Relaxed structures from a DFT study of the reaction O-SiMe3* + [AlMe2(OiPr)]2 → O-Al2Me3(OiPr)2* + SiMe4 (inhibitor's displacement; following O-H* + SiMe3(NMe2) → O-SiMe3* + HNMe2; the grafted Si is bonded to one O of the surface) on α-cristobalite SiO2(101) with 4.9 single silanols per nm²

They can include metastable forms and reference structures, such as a clean host or a free molecule. Learned potentials proposed many of the starting structures, and made any amorphous part.

A slab (Al2C9H38O66Si32), relaxed in r2SCAN+rVV10 with the first 40 atoms held:
147
Lattice="12.8567 0 0 -2.0524 12.6918 0 0 0 27.5" pbc="T T F"
H 7.08 2.814 6
H 3.353 5.987 6
H -0.375 9.16 6
H 8.755 12.333 6
H 1.73 0.184 6.474
H 10.859 3.357 6.474
H 7.132 6.53 6.474
H 3.405 9.703 6.474
O 5.86 1.102 7.332
O 2.133 4.275 7.332
O 11.262 7.448 7.332
O 7.535 10.621 7.332
Si 6.589 2.542 7.355
Si 2.862 5.715 7.355
Si -0.866 8.888 7.355
Si 8.264 12.061 7.355
Si 2.254 0.294 7.843
O 9.266 0.518 7.774
Si 11.383 3.467 7.843
O 5.539 3.691 7.774
Si 7.656 6.64 7.843
O 1.812 6.864 7.774
Si 3.929 9.813 7.843
O 10.942 10.037 7.774
O 0 2.816 7.898
O 9.129 5.989 7.898
O 5.402 9.162 7.898
O 1.675 12.335 7.898
Si 5.232 0.017 8.345
O 2.383 1.84 8.29
Si 1.505 3.19 8.345
O 11.512 5.013 8.29
Si 10.634 6.363 8.345
O 7.785 8.186 8.29
Si 6.907 9.536 8.345
O 4.058 11.358 8.29
O 7.806 2.577 8.414
O 4.078 5.75 8.414
O 0.351 8.923 8.414
O 9.48 12.096 8.414
Si 9.105 1.72 8.851
O 10.409 2.673 8.865
Si 5.378 4.893 8.854
O 6.681 5.848 8.864
Si 1.649 8.065 8.856
O 2.954 9.018 8.864
Si 10.776 11.239 8.851
O -0.774 12.189 8.866
O 5.266 0.633 9.836
O 1.528 3.815 9.833
O 10.675 7.007 9.82
O 6.934 10.175 9.825
O 8.898 1.157 10.349
O 10.535 10.676 10.345
O 5.194 4.33 10.358
O 1.454 7.495 10.357
O 9.241 5.302 11.207
O 5.483 8.49 11.217
Si 4.612 0.376 11.288
O 0.123 2.118 11.262
Si 0.887 3.547 11.286
Si 10.006 6.729 11.254
Si 6.268 9.908 11.265
O 1.757 11.664 11.258
O 3.607 1.597 11.619
O -0.144 4.741 11.638
O 8.964 7.914 11.592
O 5.251 11.106 11.622
Si 9.399 1.346 11.876
Si 5.677 4.53 11.892
Si 1.927 7.697 11.895
Si 11.053 10.833 11.869
O -0.335 10.196 12.012
O 10.87 0.719 12.066
O 7.156 3.929 12.125
O 3.404 7.088 12.123
O 9.527 2.905 12.285
O 5.784 6.093 12.291
O 2.029 9.251 12.305
O -1.682 12.384 12.316
O 5.771 0.385 12.418
Si 12.408 1.083 12.378
O 2.055 3.575 12.404
Si 8.705 4.29 12.362
O 11.161 6.751 12.386
Si 4.947 7.471 12.366
O 7.432 9.902 12.391
Si 1.185 10.635 12.381
Si 8.748 9.034 12.741
O 8.356 0.567 12.83
Si 3.382 2.719 12.763
O 4.642 3.732 12.842
Si -0.378 5.887 12.759
O 0.89 6.886 12.842
O 10.021 10.03 12.83
Si 5.055 12.232 12.775
O 12.538 1.78 13.843
O 8.926 5.02 13.809
O 5.15 8.194 13.816
O 1.304 11.315 13.817
O 3.084 2.019 14.197
H 9.828 4.975 14.157
O -0.745 5.197 14.19
H 8.658 7.351 14.207
H 6.048 8.181 14.17
O 8.446 8.293 14.163
H 4.813 10.567 14.232
O 4.882 11.529 14.227
H 0.495 1.643 14.344
H 3.41 1.126 14.362
H -0.365 4.332 14.377
H -0.375 9 14.585
H 10.905 8.504 15.181
H -1.749 10.987 15.152
H 2.166 8.458 15.513
C -1.02 8.992 15.468
Al 1.545 10.929 15.488
H 5.618 0.628 15.641
H 3.633 9.387 15.688
C 2.58 9.362 15.974
C -1.31 10.394 15.964
H 1.588 2.045 16.225
H -0.537 8.402 16.25
O -0.066 11.035 16.333
H 0.181 0.99 16.417
O 1.831 12.504 16.368
H 4.147 2.453 16.478
C 5.127 0.532 16.615
C 1.105 1.331 16.899
H 9.661 9.943 16.884
H 2.547 9.205 17.057
H 4.182 11.44 17.116
C 4.797 1.905 17.16
C 10.615 10.396 17.157
H 5.715 2.479 17.296
Al 0.246 12.539 17.364
H 10.416 11.413 17.504
C 3.955 12.416 17.545
H 6.949 0.248 17.714
H 0.794 1.893 17.785
H 11.052 9.825 17.979
H 4.308 1.826 18.136
H 3.458 12.274 18.507
C 0.56 12.063 19.234
H 1.158 11.152 19.337
H 3.123 0.156 19.8
H -0.385 11.879 19.756

A slab (Al2C9H38O66Si32), relaxed in r2SCAN+rVV10 with the first 40 atoms held:
147
Lattice="12.8567 0 0 -2.0524 12.6918 0 0 0 27.5" pbc="T T F"
H 7.08 2.814 6
H 3.353 5.987 6
H -0.375 9.16 6
H 8.755 12.333 6
H 1.73 0.184 6.474
H 10.859 3.357 6.474
H 7.132 6.53 6.474
H 3.405 9.703 6.474
O 5.86 1.102 7.332
O 2.133 4.275 7.332
O 11.262 7.448 7.332
O 7.535 10.621 7.332
Si 6.589 2.542 7.355
Si 2.862 5.715 7.355
Si -0.866 8.888 7.355
Si 8.264 12.061 7.355
Si 2.254 0.294 7.843
O 9.266 0.518 7.774
Si 11.383 3.467 7.843
O 5.539 3.691 7.774
Si 7.656 6.64 7.843
O 1.812 6.864 7.774
Si 3.929 9.813 7.843
O 10.942 10.037 7.774
O 0 2.816 7.898
O 9.129 5.989 7.898
O 5.402 9.162 7.898
O 1.675 12.335 7.898
Si 5.232 0.017 8.345
O 2.383 1.84 8.29
Si 1.505 3.19 8.345
O 11.512 5.013 8.29
Si 10.634 6.363 8.345
O 7.785 8.186 8.29
Si 6.907 9.536 8.345
O 4.058 11.358 8.29
O 7.806 2.577 8.414
O 4.078 5.75 8.414
O 0.351 8.923 8.414
O 9.48 12.096 8.414
Si 10.776 11.239 8.848
Si 9.105 1.72 8.852
O 10.409 2.674 8.865
Si 5.378 4.893 8.854
O 6.681 5.847 8.864
Si 1.649 8.065 8.855
O 2.954 9.018 8.864
O -0.774 12.19 8.866
O 5.267 0.637 9.834
O 1.523 3.821 9.83
O 10.671 7.006 9.822
O 6.935 10.174 9.826
O 10.538 10.672 10.341
O 8.908 1.156 10.352
O 5.192 4.331 10.359
O 1.451 7.496 10.356
O 9.237 5.309 11.216
O 5.489 8.49 11.223
Si 4.61 0.379 11.284
O 0.114 2.131 11.263
Si 0.88 3.558 11.282
Si 10.004 6.736 11.257
Si 6.271 9.91 11.267
O 1.758 11.666 11.252
O 3.602 1.598 11.616
O -0.148 4.753 11.638
O 8.965 7.922 11.597
O 5.251 11.109 11.619
Si 9.4 1.348 11.883
Si 5.674 4.528 11.894
Si 1.928 7.701 11.892
Si 11.058 10.84 11.862
O -0.332 10.2 12.014
O 10.872 0.727 12.092
O 7.153 3.929 12.127
O 3.404 7.089 12.119
O 9.524 2.909 12.287
O 5.779 6.09 12.296
O 2.034 9.255 12.3
O -1.674 12.392 12.298
O 5.769 0.389 12.415
Si 12.414 1.089 12.382
O 2.053 3.589 12.395
Si 8.701 4.293 12.366
O 11.16 6.761 12.389
Si 4.946 7.471 12.367
O 7.433 9.911 12.394
Si 1.189 10.638 12.379
Si 8.752 9.046 12.745
O 8.353 0.569 12.834
Si 3.372 2.722 12.755
O 4.64 3.726 12.844
Si -0.379 5.898 12.76
O 0.891 6.894 12.844
O 10.024 10.042 12.827
Si 5.052 12.234 12.772
O 8.922 5.013 13.818
O 5.139 8.191 13.82
O 1.32 11.321 13.812
O -0.283 1.772 13.852
O 3.045 2.022 14.185
H 9.824 4.965 14.163
O -0.742 5.21 14.193
H 8.683 7.374 14.222
H 6.036 8.186 14.178
O 8.451 8.31 14.169
H 4.783 10.566 14.222
O 4.875 11.527 14.222
H 0.566 1.672 14.301
H 3.379 1.134 14.362
H -0.351 4.351 14.386
H -0.896 9.293 14.489
H 2.534 8.603 15.239
H 10.381 11.203 15.321
H 5.548 0.748 15.527
C -0.861 8.927 15.517
Al 1.565 10.956 15.486
H 11.206 8.182 15.626
H 0.094 8.427 15.69
C 2.662 9.421 15.954
H 3.734 9.623 15.992
C 10.429 10.736 16.307
O 1.835 12.551 16.338
H 0.24 1.067 16.439
H 1.635 2.142 16.369
H 4.061 2.525 16.431
H 9.626 10.001 16.374
O -0.034 11.047 16.353
C 5.108 0.634 16.523
C -1.086 10.059 16.499
H 2.388 9.031 16.94
C 1.143 1.376 16.975
H 4.255 11.593 16.994
C 4.75 1.994 17.085
H 10.259 11.503 17.064
H 5.655 2.594 17.192
Al 0.28 12.563 17.374
C 4.015 12.568 17.415
H 6.999 0.437 17.513
H -1.01 9.673 17.523
H 0.803 1.868 17.891
H 4.3 1.893 18.077
H 3.583 12.432 18.409
C 0.616 12.036 19.227
H 1.284 11.173 19.308
H -0.314 11.766 19.738
H 3.113 0.149 19.822

A slab (Al2C9H38O66Si32), relaxed in r2SCAN+rVV10 with the first 40 atoms held:
147
Lattice="12.8567 0 0 -2.0524 12.6918 0 0 0 27.5" pbc="T T F"
H 7.08 2.814 6
H 3.353 5.987 6
H -0.375 9.16 6
H 8.755 12.333 6
H 1.73 0.184 6.474
H 10.859 3.357 6.474
H 7.132 6.53 6.474
H 3.405 9.703 6.474
O 5.86 1.102 7.332
O 2.133 4.275 7.332
O 11.262 7.448 7.332
O 7.535 10.621 7.332
Si 6.589 2.542 7.355
Si 2.862 5.715 7.355
Si -0.866 8.888 7.355
Si 8.264 12.061 7.355
Si 2.254 0.294 7.843
O 9.266 0.518 7.774
Si 11.383 3.467 7.843
O 5.539 3.691 7.774
Si 7.656 6.64 7.843
O 1.812 6.864 7.774
Si 3.929 9.813 7.843
O 10.942 10.037 7.774
O 0 2.816 7.898
O 9.129 5.989 7.898
O 5.402 9.162 7.898
O 1.675 12.335 7.898
Si 5.232 0.017 8.345
O 2.383 1.84 8.29
Si 1.505 3.19 8.345
O 11.512 5.013 8.29
Si 10.634 6.363 8.345
O 7.785 8.186 8.29
Si 6.907 9.536 8.345
O 4.058 11.358 8.29
O 7.806 2.577 8.414
O 4.078 5.75 8.414
O 0.351 8.923 8.414
O 9.48 12.096 8.414
Si 10.778 11.24 8.845
Si 9.107 1.719 8.853
O 10.408 2.676 8.863
Si 5.377 4.893 8.858
O 6.681 5.846 8.865
Si 1.646 8.065 8.85
O 2.955 9.012 8.867
O -0.774 12.191 8.865
O 5.269 0.635 9.837
O 1.537 3.838 9.82
O 10.654 7.004 9.824
O 6.955 10.146 9.837
O 1.406 7.489 10.341
O 10.551 10.666 10.333
O 8.932 1.148 10.354
O 5.18 4.346 10.369
O 0.129 2.126 11.216
O 9.235 5.317 11.244
Si 4.639 0.353 11.296
Si 0.888 3.555 11.264
Si 10.006 6.741 11.273
O 5.53 8.468 11.269
Si 6.319 9.886 11.291
O 1.818 11.624 11.258
O -0.148 4.735 11.632
O 8.979 7.931 11.637
O 5.297 11.092 11.616
O 3.609 1.549 11.651
Si 11.096 10.849 11.843
Si 9.427 1.348 11.885
Si 5.663 4.515 11.907
Si 1.916 7.661 11.865
O 3.389 7.014 12.01
O -0.297 10.194 11.984
O 10.905 0.741 12.112
O 7.145 3.917 12.11
O 9.526 2.91 12.281
O 2.053 9.205 12.304
O -1.623 12.406 12.255
O 5.809 0.375 12.417
Si 12.456 1.096 12.357
O 2.06 3.569 12.377
Si 8.69 4.286 12.376
O 5.746 6.067 12.362
O 11.182 6.756 12.382
Si 4.904 7.446 12.355
O 7.468 9.893 12.426
Si 1.224 10.601 12.375
O 8.389 0.554 12.833
Si 3.365 2.696 12.764
Si -0.377 5.875 12.76
O 0.908 6.856 12.846
Si 8.815 9.065 12.79
O 10.064 10.087 12.823
Si 5.091 12.216 12.765
O 4.642 3.686 12.853
O -0.182 1.788 13.818
O 8.855 4.974 13.845
O 5.027 8.241 13.777
O 1.341 11.274 13.813
H 0.726 1.776 14.157
O 2.978 2.032 14.199
H 9.759 5.037 14.182
O -0.739 5.182 14.189
H 5.063 10.539 14.207
O 4.889 11.488 14.204
H 8.36 7.502 14.311
O 8.725 8.391 14.26
H -0.405 4.293 14.35
H 3.377 1.196 14.47
H 4.478 7.962 14.516
H -0.705 9.343 14.543
H 10.694 11.438 15.122
H 2.474 8.563 15.256
H 5.73 0.658 15.417
Al 1.655 10.955 15.479
H 11.156 8.368 15.608
C -0.827 9.02 15.58
H 3.808 9.578 15.836
H 0.046 8.438 15.883
C 2.736 9.391 15.925
H 9.704 10.357 16.109
C 10.579 11.009 16.12
H 0.722 1.259 16.276
H 4.319 2.521 16.291
O 2.002 12.559 16.292
C 5.31 0.601 16.425
O 0.119 11.079 16.442
C -1.045 10.211 16.491
H 10.403 11.821 16.827
C 5.02 1.996 16.938
H 2.554 9.05 16.948
H 4.401 11.535 16.938
H 1.92 2.335 16.983
H 5.948 2.569 16.975
C 1.373 1.401 17.142
C 4.207 12.533 17.326
H 7.214 0.369 17.38
Al 0.523 12.581 17.447
H -1.124 9.864 17.528
H 0.717 1.564 18.003
H 4.611 1.959 17.952
H 3.795 12.453 18.334
H 1.679 11.198 19.3
C 1.006 12.061 19.268
H 3.543 0.175 19.829
H 0.116 11.788 19.846

A slab (Al2C9H38O66Si32), relaxed in r2SCAN+rVV10 with the first 40 atoms held:
147
Lattice="12.8567 0 0 -2.0524 12.6918 0 0 0 27.5" pbc="T T F"
H 7.08 2.814 6
H 3.353 5.987 6
H -0.375 9.16 6
H 8.755 12.333 6
H 1.73 0.184 6.474
H 10.859 3.357 6.474
H 7.132 6.53 6.474
H 3.405 9.703 6.474
O 5.86 1.102 7.332
O 2.133 4.275 7.332
O 11.262 7.448 7.332
O 7.535 10.621 7.332
Si 6.589 2.542 7.355
Si 2.862 5.715 7.355
Si -0.866 8.888 7.355
Si 8.264 12.061 7.355
Si 2.254 0.294 7.843
O 9.266 0.518 7.774
Si 11.383 3.467 7.843
O 5.539 3.691 7.774
Si 7.656 6.64 7.843
O 1.812 6.864 7.774
Si 3.929 9.813 7.843
O 10.942 10.037 7.774
O 0 2.816 7.898
O 9.129 5.989 7.898
O 5.402 9.162 7.898
O 1.675 12.335 7.898
Si 5.232 0.017 8.345
O 2.383 1.84 8.29
Si 1.505 3.19 8.345
O 11.512 5.013 8.29
Si 10.634 6.363 8.345
O 7.785 8.186 8.29
Si 6.907 9.536 8.345
O 4.058 11.358 8.29
O 7.806 2.577 8.414
O 4.078 5.75 8.414
O 0.351 8.923 8.414
O 9.48 12.096 8.414
Si 10.776 11.24 8.844
Si 9.107 1.718 8.852
O 10.407 2.677 8.863
Si 5.378 4.892 8.851
O 6.679 5.848 8.864
Si 1.652 8.066 8.856
O 2.954 9.02 8.863
O -0.774 12.19 8.865
O 5.251 0.64 9.838
O 1.539 3.835 9.821
O 10.643 6.995 9.832
O 6.935 10.173 9.824
O 8.941 1.125 10.345
O 5.185 4.311 10.347
O 10.524 10.669 10.329
O 1.476 7.503 10.363
O 0.087 2.151 11.217
O 5.464 8.516 11.236
Si 4.608 0.39 11.299
Si 0.863 3.573 11.254
O 9.191 5.351 11.273
Si 9.986 6.76 11.285
Si 6.259 9.929 11.261
O 1.763 11.673 11.266
O 3.602 1.61 11.65
O -0.159 4.776 11.591
O 8.987 7.977 11.638
O 5.25 11.139 11.596
Si 11.07 10.858 11.836
Si 9.415 1.348 11.878
Si 5.675 4.522 11.876
Si 1.934 7.713 11.905
O -0.333 10.19 11.967
O 10.888 0.738 12.148
O 7.138 3.894 12.117
O 9.535 2.918 12.225
O 5.792 6.091 12.24
O 3.408 7.108 12.173
O -1.638 12.418 12.238
O 2.03 9.267 12.323
O 5.772 0.407 12.426
Si 12.441 1.106 12.357
O 2.015 3.583 12.389
Si 8.68 4.279 12.384
O 11.156 6.757 12.404
Si 4.965 7.468 12.372
O 7.411 9.933 12.395
Si 1.17 10.644 12.38
Si -0.378 5.893 12.745
O 8.361 0.578 12.827
Si 3.355 2.758 12.762
O 4.619 3.762 12.838
O 0.886 6.897 12.837
Si 8.755 9.118 12.766
O 10.031 10.11 12.827
Si 5.054 12.247 12.768
O -0.16 1.793 13.82
O 5.224 8.137 13.842
O 1.24 11.336 13.806
O 8.856 4.893 13.875
H 0.769 1.826 14.092
O 2.987 2.119 14.215
H -0.394 4.231 14.242
H 9.758 4.992 14.202
O -0.675 5.15 14.165
H 6.133 8.079 14.169
O 8.429 8.479 14.223
H 5.066 10.573 14.239
O 4.859 11.514 14.202
H 3.617 1.526 14.639
H 9.159 8.068 14.703
H 11.368 8.529 14.735
H 2.887 8.852 14.809
H 10.15 11.288 15.028
H 1.34 7.011 15.427
Al 1.275 11.316 15.521
H 0.988 0.295 15.821
H 5.201 0.386 15.755
H 11.647 7.153 15.817
C 11.407 8.219 15.785
H 3.007 6.618 15.852
C 2.593 8.718 15.855
C 2.172 7.283 16.077
O 1.458 9.596 16.078
C 10.134 11.659 16.052
H 9.406 12.469 16.115
H 10.409 8.34 16.225
O -0.375 11.114 16.253
C 4.351 0.056 16.36
C -1.357 12.154 16.471
H 3.748 0.934 16.616
H 4.6 8.516 16.588
H 4.012 10.185 16.574
H 9.801 10.85 16.709
C 3.727 9.147 16.762
Al -0.224 9.353 16.818
H 1.883 7.124 17.12
H 2.72 12.405 17.31
H 3.429 9.052 17.809
C -1.305 12.604 17.917
H 0.056 0.741 18.077
H 1.752 0.241 18.188
H -1.59 11.786 18.581
C -0.147 9.164 18.761
H 0.239 8.184 19.059
H -1.134 9.254 19.227
H 0.497 9.915 19.229

A slab (Al2C9H38O66Si32), relaxed in r2SCAN+rVV10 with the first 40 atoms held:
147
Lattice="12.8567 0 0 -2.0524 12.6918 0 0 0 27.5" pbc="T T F"
H 7.08 2.814 6
H 3.353 5.987 6
H -0.375 9.16 6
H 8.755 12.333 6
H 1.73 0.184 6.474
H 10.859 3.357 6.474
H 7.132 6.53 6.474
H 3.405 9.703 6.474
O 5.86 1.102 7.332
O 2.133 4.275 7.332
O 11.262 7.448 7.332
O 7.535 10.621 7.332
Si 6.589 2.542 7.355
Si 2.862 5.715 7.355
Si -0.866 8.888 7.355
Si 8.264 12.061 7.355
Si 2.254 0.294 7.843
O 9.266 0.518 7.774
Si 11.383 3.467 7.843
O 5.539 3.691 7.774
Si 7.656 6.64 7.843
O 1.812 6.864 7.774
Si 3.929 9.813 7.843
O 10.942 10.037 7.774
O 0 2.816 7.898
O 9.129 5.989 7.898
O 5.402 9.162 7.898
O 1.675 12.335 7.898
Si 5.232 0.017 8.345
O 2.383 1.84 8.29
Si 1.505 3.19 8.345
O 11.512 5.013 8.29
Si 10.634 6.363 8.345
O 7.785 8.186 8.29
Si 6.907 9.536 8.345
O 4.058 11.358 8.29
O 7.806 2.577 8.414
O 4.078 5.75 8.414
O 0.351 8.923 8.414
O 9.48 12.096 8.414
Si 9.101 1.72 8.847
O 10.409 2.668 8.866
Si 5.379 4.893 8.853
O 6.681 5.848 8.863
Si 1.648 8.066 8.857
O 2.955 9.016 8.864
Si 10.778 11.241 8.856
O -0.772 12.19 8.864
O 1.554 3.82 9.826
O 10.676 7.001 9.823
O 6.959 10.167 9.825
O 5.242 0.604 9.851
O 8.846 1.155 10.335
O 5.2 4.329 10.356
O 1.437 7.512 10.361
O 10.562 10.714 10.37
O 0.143 2.095 11.207
O 9.249 5.284 11.206
O 5.478 8.481 11.19
Si 4.626 0.354 11.324
Si 0.906 3.525 11.269
Si 10.017 6.71 11.259
Si 6.274 9.892 11.253
O 1.773 11.64 11.352
O -0.151 4.702 11.601
O 8.981 7.896 11.608
O 5.261 11.1 11.581
O 3.62 1.57 11.671
Si 9.388 1.323 11.847
O 10.863 0.684 11.944
Si 5.682 4.533 11.89
Si 1.915 7.674 11.901
Si 11.042 10.866 11.909
O 7.158 3.925 12.126
O 3.402 7.077 12.087
O -0.349 10.236 12.1
Si 12.369 1.113 12.332
O 9.525 2.878 12.273
O 5.794 6.099 12.282
Si 4.94 7.466 12.339
O 5.808 0.366 12.43
O 2.061 3.553 12.395
Si 8.711 4.268 12.358
O 11.177 6.715 12.386
O 1.988 9.212 12.379
O 7.417 9.863 12.398
O -1.722 12.409 12.409
Si 1.184 10.621 12.476
Si -0.372 5.826 12.744
O 8.389 0.53 12.834
Si 3.395 2.72 12.79
O 4.639 3.754 12.841
O 0.904 6.815 12.833
Si 8.748 9.018 12.751
O 9.997 10.041 12.837
Si 5.086 12.197 12.765
O 12.44 1.972 13.712
O 8.945 4.986 13.809
O 5.108 8.199 13.789
O 1.323 11.27 13.929
H 9.853 4.942 14.143
H -0.455 4.156 14.205
O -0.72 5.086 14.154
H 8.656 7.329 14.206
H 5.995 8.2 14.171
O 8.478 8.278 14.18
H 4.79 10.489 14.173
O 4.967 11.438 14.19
H 3.193 1.11 14.341
O 3.192 2.07 14.26
H 12.602 1.517 14.554
H 0.154 8.594 14.619
H 11.415 7.92 14.921
H -1.539 10.388 14.938
H 5.381 1.403 15.406
C -0.633 8.498 15.371
H 3.181 8.943 15.425
H 0.199 0.052 15.464
Al 1.581 10.941 15.615
C -1.157 9.846 15.809
H 4.077 12.603 16.007
H 0.928 1.565 16.076
H -0.235 7.941 16.222
C 2.965 9.705 16.18
C 5.678 0.857 16.304
C 0.471 0.613 16.367
H 9.762 9.175 16.431
H 3.912 10.197 16.414
O -0.065 10.629 16.355
O 1.442 12.508 16.559
H 3.508 2.496 16.713
H 6.44 1.444 16.82
C 10.606 9.727 16.849
H 12.414 0.821 16.928
H 2.651 9.174 17.085
C 4.492 0.655 17.218
H 10.237 10.708 17.158
Al -0.24 12.204 17.292
C 3.84 1.967 17.606
H 10.975 9.197 17.73
H 4.805 0.113 18.118
H 4.561 2.592 18.136
H 2.989 1.814 18.273
C -0.192 11.96 19.226
H 0.673 11.368 19.543
H -1.08 11.42 19.57
H 1.886 0.204 19.791
